Relaxed structures from a DFT study of gaseous BF2(NH2); name: aminodifluoroborane

They can include metastable forms and fragments. An ion may have rearranged or come apart. Learned potentials proposed many of the starting structures.

The neutral form of BF2(NH2) (1 B, 2 F, 2 H and 1 N atoms, singlet), relaxed in ωB97X-D3(BJ):
6
pbc="F F F"
B 0.029 -0.476 0.438
F -1.069 -0.911 1.062
F 1.191 -1.059 0.751
N -0.034 0.552 -0.508
H -0.897 1 -0.757
H 0.781 0.893 -0.986

The cation of BF2(NH2) (1 B, 2 F, 2 H and 1 N atoms, charge +1, doublet), relaxed in ωB97X-D3(BJ):
6
pbc="F F F"
B 0.092 -0.567 0.524
F -0.822 -0.634 1.428
F 1.136 -1.302 0.359
N -0.092 0.567 -0.523
H -0.873 1.234 -0.482
H 0.558 0.703 -1.306
